Relaxed point defects in Ni7PtSi8 (P-1)

Each is one defect in a periodic cell, named by the atoms that it adds and removes. Nearby atoms may have rearranged, and its site needn't be the most stable one. Unless it was free, the lattice is the bulk crystal's, which may come from another functional.

Pb in place of one Ni atom (Ni27PbPt4Si32), relaxed in r2SCAN:
64
Lattice="-4.1587 3.8313 -6.7451 4.1483 -3.8359 -6.7494 -7.0043 -7.6241 -0.0017" pbc="T T T"
Si -7.072 -6.704 -12.661
Si -3.341 -2.825 -12.644
Ni -2.598 -1.19 -10.985
Ni -6.075 -4.976 -10.89
Ni -4.838 -2.614 -10.931
Si -0.32 -0.951 -10.91
Ni -1.363 1.167 -10.892
Si -3.765 -4.631 -10.796
Si -2.233 -7.177 -9.362
Si -6.699 -6.655 -9.287
Ni -4.448 -6.379 -9.298
Si 1.242 -3.51 -9.284
Si -6.375 -3.388 -9.269
Si -3.174 -2.804 -9.311
Ni -0.918 -2.62 -9.27
Ni 1.262 -1.23 -9.284
Si -2.928 0.386 -9.345
Ni -2.149 -4.947 -9.243
Si -8.249 -4.348 -7.856
Si -4.283 -8.022 -7.677
Ni 2.768 -2.681 -7.689
Ni -4.812 -2.644 -7.673
Si -4.904 -0.381 -7.667
Pt -1.939 -8.8 -7.62
Ni -0.676 -6.431 -7.611
Ni -6.051 -5.022 -7.649
Ni 1.568 -5.024 -7.594
Si -3.764 -4.758 -7.627
Si -0.638 -4.177 -7.566
Pt -2.559 -1.193 -7.568
Si -0.192 -1.026 -7.565
Ni -1.299 1.113 -7.628
Ni -5.696 -8.822 -5.865
Si -6.839 -6.644 -5.894
Pt -4.477 -6.428 -5.901
Ni -2.181 -4.953 -5.893
Si -5.915 -3.514 -5.916
Si 1.275 -3.447 -5.914
Si -3.229 -2.859 -5.867
Pb -8.584 -2.659 -5.853
Ni -0.936 -2.621 -5.889
Ni -6.38 -1.177 -5.89
Pt -5.134 1.207 -5.902
Ni -2.896 2.661 -5.9
Si -2.141 -7.219 -5.821
Si -2.795 0.411 -5.823
Ni -6.063 -5.027 -4.194
Si -3.789 -4.745 -4.177
Si -0.633 -4.172 -4.238
Ni -4.795 -2.622 -4.164
Ni -2.567 -1.222 -4.214
Si -0.303 -1.039 -4.236
Si -4.783 -0.393 -4.153
Ni -1.33 1.075 -4.166
Si -4.126 -8.039 -4.136
Si -8.235 -4.377 -3.919
Si -6.688 -6.713 -2.575
Ni -2.158 -4.953 -2.609
Ni -0.945 -2.598 -2.559
Ni 1.286 -1.206 -2.572
Ni -4.423 -6.391 -2.538
Si -3.191 -2.736 -2.538
Si -3.675 -4.617 -1.002
Si -0.289 -0.965 -0.903

Pb in place of one Pt atom (Ni28PbPt3Si32), relaxed in r2SCAN:
64
Lattice="-4.1587 3.8313 -6.7451 4.1483 -3.8359 -6.7494 -7.0043 -7.6241 -0.0017" pbc="T T T"
Si -3.327 -2.812 -12.654
Si -6.741 -6.656 -12.632
Si -3.819 -4.875 -10.984
Ni -4.848 -2.657 -10.974
Ni -2.591 -1.209 -10.951
Ni -1.303 1.184 -10.975
Ni -6.072 -5.035 -10.936
Si -0.318 -0.926 -10.915
Si -3.232 -3.01 -9.473
Si -2.959 0.561 -9.532
Ni -5.666 -8.802 -9.367
Si -2.268 -7.229 -9.343
Si -6.722 -6.616 -9.277
Ni -4.46 -6.404 -9.298
Ni -2.167 -4.995 -9.276
Si 1.294 -3.47 -9.286
Si -6.357 -3.45 -9.272
Ni -0.92 -2.64 -9.268
Si -4.236 -8.035 -7.681
Si -5.215 -0.357 -7.677
Pt -1.898 -8.835 -7.595
Ni -0.649 -6.466 -7.624
Ni -8.288 -6.439 -7.609
Ni -6.068 -4.999 -7.611
Ni 1.586 -5.031 -7.614
Si -3.777 -4.75 -7.628
Si -8.275 -4.175 -7.579
Si -0.626 -4.217 -7.583
Ni -4.805 -2.661 -7.603
Ni 2.809 -2.682 -7.606
Pb -2.561 -1.196 -7.608
Si 0.037 -0.99 -7.595
Si -6.834 -6.617 -5.887
Pt -4.468 -6.434 -5.916
Ni -2.158 -4.981 -5.909
Ni -9.83 -4.879 -5.892
Si 1.305 -3.47 -5.905
Si -6.354 -3.437 -5.918
Ni -0.923 -2.654 -5.88
Ni -8.585 -2.602 -5.899
Pt -5.109 1.221 -5.891
Ni -5.68 -8.831 -5.818
Si -2.142 -7.252 -5.833
Ni -6.361 -1.186 -5.845
Si -3.254 -2.99 -5.722
Si -2.769 0.546 -5.646
Ni -6.105 -5.004 -4.225
Si -3.849 -4.799 -4.162
Si -0.655 -4.219 -4.225
Si -8.277 -4.137 -4.224
Ni -4.856 -2.663 -4.168
Ni -2.555 -1.23 -4.209
Si -0.3 -0.988 -4.209
Si -4.094 -8.03 -4.143
Ni -8.281 -6.417 -4.126
Si -4.761 -0.427 -4.144
Ni -2.216 -5.019 -2.63
Ni -0.979 -2.581 -2.578
Ni -5.666 -8.731 -2.528
Si -6.687 -6.671 -2.547
Ni -4.408 -6.435 -2.512
Si -3.223 -2.808 -2.533
Si -3.682 -4.829 -0.851
Si -0.275 -0.936 -0.881

Pb in place of one Si atom (Ni28PbPt4Si31), relaxed in r2SCAN:
64
Lattice="-4.1587 3.8313 -6.7451 4.1483 -3.8359 -6.7494 -7.0043 -7.6241 -0.0017" pbc="T T T"
Si -3.335 -2.799 -12.66
Si -6.749 -6.65 -12.568
Ni -2.612 -1.207 -10.969
Ni -6.064 -5.018 -10.897
Si -3.787 -4.771 -10.927
Ni -4.816 -2.627 -10.942
Si -0.375 -0.945 -10.855
Ni -1.345 1.16 -10.923
Si -2.237 -7.229 -9.357
Si -2.922 0.393 -9.354
Ni -5.681 -8.819 -9.333
Si -6.679 -6.64 -9.274
Ni -4.431 -6.417 -9.324
Ni -2.173 -4.979 -9.278
Si 1.291 -3.467 -9.28
Si -6.32 -3.389 -9.313
Si -3.204 -2.872 -9.323
Ni -0.927 -2.635 -9.263
Si -4.238 -8.038 -7.681
Si -4.893 -0.393 -7.667
Pt -1.896 -8.844 -7.593
Ni -0.663 -6.453 -7.625
Ni -5.969 -5.013 -7.633
Ni 1.575 -5.017 -7.612
Si -3.746 -4.78 -7.631
Pb -8.429 -4.166 -7.575
Si -0.634 -4.2 -7.587
Ni -4.835 -2.671 -7.602
Ni 2.831 -2.693 -7.604
Pt -2.572 -1.224 -7.587
Si -0.166 -1.079 -7.598
Ni -1.246 0.985 -7.638
Si -6.797 -6.645 -5.912
Pt -4.443 -6.448 -5.897
Ni -2.161 -4.967 -5.911
Si 1.299 -3.462 -5.91
Si -6.291 -3.397 -5.872
Si -3.226 -2.865 -5.867
Ni -0.936 -2.637 -5.901
Ni -6.364 -1.152 -5.874
Ni 1.309 -1.213 -5.866
Pt -5.13 1.204 -5.909
Si -2.117 -7.254 -5.817
Si -2.79 0.394 -5.819
Ni -8.606 -2.479 -5.711
Ni -2.94 2.664 -5.696
Si -0.353 -1.003 -4.28
Ni -6.085 -4.998 -4.25
Si -3.786 -4.714 -4.218
Si -8.268 -4.176 -4.214
Si -0.646 -4.185 -4.232
Ni -4.812 -2.633 -4.196
Ni -2.577 -1.226 -4.196
Ni -1.327 1.167 -4.201
Si -4.104 -8.055 -4.136
Si -4.769 -0.395 -4.143
Ni -4.427 -6.294 -2.69
Ni 1.195 -1.208 -2.686
Si -6.703 -6.667 -2.611
Ni -2.183 -4.952 -2.571
Ni -0.969 -2.611 -2.56
Si -3.215 -2.791 -2.521
Si -3.694 -4.785 -0.851
Si -0.292 -0.966 -0.884
